Relaxed structures from a DFT study of a vacancy of Ti next to interstitial H in SrTiO3 (I4/mcm)

They can include metastable forms, forms that only their symmetry keeps from distorting, and reference structures, such as a clean host or a free molecule. Many lattices were held, and may come from another functional. Learned potentials proposed many of the starting structures, and made any amorphous part.

A supercell with the defect (1 H, 78 O, 26 Sr and 25 Ti atoms, charge -3), relaxed in r2SCAN:
130
Lattice="11.0356 -5.5178 0 8.2767 8.2767 3.913 -2.7588 2.759 11.7386" pbc="T T T"
Sr 11.043 -2.915 1.853
Sr 2.609 -0.027 1.863
O 11.06 0.043 1.945
O 8.247 -2.7 1.956
O 5.505 0.011 1.957
Sr 8.278 -0.011 1.966
O 2.816 2.843 1.975
Sr 5.528 2.751 1.954
O 9.531 -4.25 3.929
Ti 8.28 -2.761 3.926
O 4.289 -1.492 3.945
O 9.823 -1.505 3.862
O 7.028 -1.22 3.918
O 12.576 -1.229 3.92
Ti 5.504 -0.002 3.908
Ti 11.037 -0.023 3.905
O 9.537 1.239 3.91
O 4.017 1.279 3.9
O 15.109 1.261 3.911
O 1.277 1.532 3.906
O 6.783 1.525 3.883
O 12.326 1.5 3.898
Ti 2.73 2.734 3.907
Ti 8.285 2.76 3.922
Ti 13.784 2.788 3.914
O 4.313 4.034 3.947
O 9.83 3.957 3.946
O 15.279 4.046 3.91
O 12.582 4.237 3.919
O 7.061 4.277 3.915
Ti 5.491 5.481 3.917
Ti 10.976 5.534 3.903
O 9.593 6.662 3.916
O 6.787 7.031 3.908
H 7.639 7.506 3.935
O 8.309 -2.704 5.815
Sr 16.629 2.778 5.809
Sr 8.275 5.569 5.847
Sr 11.025 -2.763 5.866
Sr 2.758 0.005 5.869
Sr 8.268 -0.002 5.883
O 11.051 0.016 5.851
Sr 13.795 0.007 5.866
O 5.526 0.071 5.86
O 2.765 2.774 5.867
Sr 5.524 2.752 5.884
O 8.271 2.751 5.87
Sr 11.053 2.753 5.871
O 13.832 2.753 5.864
O 5.575 5.549 5.877
O 11.098 5.532 5.888
Sr 13.796 5.526 5.86
O 8.27 8.237 6.002
O 6.767 -1.465 7.777
O 9.557 -1.218 7.804
Ti 5.512 -0.002 7.839
Ti 11.029 -0.013 7.835
O 7.043 1.276 7.847
O 12.566 1.274 7.794
O 4.275 1.547 7.822
O 9.805 1.532 7.81
O 15.331 1.523 7.82
Ti 8.28 2.737 7.844
Ti 2.743 2.752 7.843
Ti 13.808 2.754 7.819
O 1.265 4.038 7.812
O 6.785 4.024 7.832
O 12.322 4.021 7.82
O 4.027 4.293 7.797
O 9.556 4.276 7.802
O 15.061 4.285 7.815
Ti 5.517 5.51 7.834
Ti 11.037 5.516 7.819
Ti 8.259 8.249 7.784
Ti 8.267 -2.773 7.867
O 1.536 1.279 7.864
O 7.031 6.765 7.923
O 9.815 7.017 7.869
O 8.265 -2.751 9.649
Sr 2.752 0.002 9.798
O 5.493 0.041 9.757
O 11.078 0.056 9.76
O 2.792 2.836 9.778
Sr 5.513 2.757 9.795
O 8.31 2.809 9.778
Sr 11.04 2.755 9.782
O 13.813 2.764 9.764
Sr 2.76 5.523 9.78
O 5.493 5.504 9.792
Sr 8.304 5.515 9.793
O 11.073 5.498 9.786
Sr 13.812 5.516 9.784
Sr 5.532 8.273 9.778
O 8.337 8.32 9.827
Sr 8.291 -0.147 9.886
Sr -0.157 2.742 9.875
O 6.92 -1.151 11.738
Ti 11.045 -0.027 11.746
O 3.986 1.319 11.718
O 9.55 1.317 11.733
O 1.263 1.536 11.712
O 6.772 1.573 11.726
O 12.325 1.591 11.728
Ti 2.749 2.746 11.743
Ti 8.278 2.743 11.747
Ti 13.794 2.758 11.738
O 9.814 4.047 11.743
O 15.319 4.025 11.663
O 1.562 4.333 11.741
O 7.054 4.31 11.733
Ti 11.055 5.511 11.745
O 4.038 6.796 11.74
O 9.567 6.787 11.736
O 6.791 7.046 11.721
O 12.297 7.065 11.712
Ti 8.272 8.275 11.72
O 7.053 9.795 11.719
O 9.88 -1.369 11.751
Ti 5.544 -0.026 11.752
O 4.293 4.041 11.787
O 12.594 4.312 11.754
Ti 5.522 5.508 11.751
Sr 11.034 2.769 13.691
O 13.841 2.771 13.699
Sr 8.29 5.527 13.696
O 11.078 5.531 13.69
O 5.56 5.554 13.701
O 8.305 8.247 13.693
Sr 5.514 8.345 13.717
Sr 13.883 5.541 13.76
